Relaxed point defects in SnSe (Fm-3m)

Each is one defect in a periodic cell, named by the atoms that it adds and removes. Nearby atoms may have rearranged, and its site needn't be the most stable one. Unless it was free, the lattice is the bulk crystal's, which may come from another functional.

One Sn vacancy (Se32Sn31), relaxed in r2SCAN+rVV10:
63
Lattice="0 11.9641 0 -11.9641 0 0 0 0 11.9641" pbc="T T T"
Se -8.94 0 0
Sn -5.982 0 0
Se -3.024 0 0
Sn -9.041 2.923 0
Sn -2.923 2.923 0
Se -5.982 3.006 0
Se 0 3.024 0
Se -8.958 5.982 0
Sn -5.982 5.982 0
Se -3.006 5.982 0
Sn 0 5.982 0
Se 0 8.94 0
Sn -9.041 9.041 0
Se -5.982 8.958 0
Sn -2.923 9.041 0
Sn -9.041 0 2.923
Sn -2.923 0 2.923
Sn 0 2.923 2.923
Sn 0 9.041 2.923
Se -5.982 0 3.006
Se 0 0 3.024
Se -8.973 2.991 2.991
Sn -5.982 2.97 2.97
Se -2.991 2.991 2.991
Sn -8.994 5.982 2.97
Se -5.982 5.982 2.997
Sn -2.97 5.982 2.97
Se 0 5.982 3.006
Se -8.973 8.973 2.991
Sn -5.982 8.994 2.97
Se -2.991 8.973 2.991
Se -8.958 0 5.982
Sn -5.982 0 5.982
Se -3.006 0 5.982
Sn 0 0 5.982
Sn -8.994 2.97 5.982
Se -5.982 2.997 5.982
Sn -2.97 2.97 5.982
Se 0 3.006 5.982
Se -8.967 5.982 5.982
Sn -5.982 5.982 5.982
Se -2.997 5.982 5.982
Sn 0 5.982 5.982
Sn -8.994 8.994 5.982
Se -5.982 8.967 5.982
Sn -2.97 8.994 5.982
Se 0 8.958 5.982
Se 0 0 8.94
Sn -9.041 0 9.041
Se -5.982 0 8.958
Sn -2.923 0 9.041
Sn 0 2.923 9.041
Se -8.973 2.991 8.973
Sn -5.982 2.97 8.994
Se -2.991 2.991 8.973
Sn -8.994 5.982 8.994
Se -5.982 5.982 8.967
Sn -2.97 5.982 8.994
Se 0 5.982 8.958
Se -8.973 8.973 8.973
Sn -5.982 8.994 8.994
Se -2.991 8.973 8.973
Sn 0 9.041 9.041

One Se vacancy (Se31Sn32), relaxed in r2SCAN+rVV10:
63
Lattice="0 11.9641 0 -11.9641 0 0 0 0 11.9641" pbc="T T T"
Sn -5.982 6.015 -0.001
Se -5.998 8.889 0.015
Se -8.997 11.84 0.004
Se -3.022 11.88 0.005
Sn -8.894 0.117 2.912
Sn -2.984 0.007 2.974
Se -3.244 2.911 3.011
Sn -5.977 3.007 2.975
Sn -11.3 3.275 3.01
Se -5.934 5.867 3.038
Se -0.014 5.925 3.042
Sn -3.097 5.986 3.018
Se -3.08 8.916 3.033
Sn -5.955 9.002 2.994
Sn -11.919 9.124 3.02
Se -9.027 9.369 3.045
Se -5.987 11.84 3.014
Se -0.066 11.894 3.048
Sn -9.149 5.809 3.166
Sn -8.992 3.275 5.318
Se -11.703 2.947 5.721
Sn -11.863 0.086 5.88
Sn -3.017 3.039 5.911
Sn -9.002 9.124 5.937
Sn -5.906 0.061 5.965
Se -5.77 2.922 6.036
Se -9.024 5.925 5.995
Se -3.036 5.915 5.961
Sn -5.942 6.04 5.977
Sn -0.008 6.093 5.99
Se -11.941 8.914 5.959
Se -5.953 8.903 6.011
Sn -3.039 9.021 5.951
Se -9.03 11.894 6.048
Se -3.059 11.87 5.998
Sn -8.957 0.007 8.965
Sn -2.977 0.023 8.959
Se -3.042 2.911 9.024
Sn -11.894 3.039 8.998
Sn -5.915 3.021 8.98
Se -11.943 5.915 9.018
Se -5.953 5.91 9.023
Sn -3.032 6.016 9.013
Se -3.045 8.902 9.026
Sn -11.933 9.021 9.02
Sn -5.954 8.995 8.985
Se -5.988 11.88 9.004
Se -0.017 11.87 9.04
Sn -9 5.986 9.079
Se -9.016 8.916 9.062
Se -8.994 2.911 9.225
Se -0.054 2.922 11.751
Sn -5.938 0.019 11.919
Sn -11.947 0.061 11.888
Sn -2.998 3.021 11.896
Se -9.02 5.867 11.915
Se -3.041 5.91 11.935
Sn -11.959 6.04 11.923
Se -0.029 8.903 11.935
Sn -8.977 9.002 11.936
Sn -3.003 8.995 11.936
Se -5.978 2.904 11.96
Sn -8.957 3.007 11.958
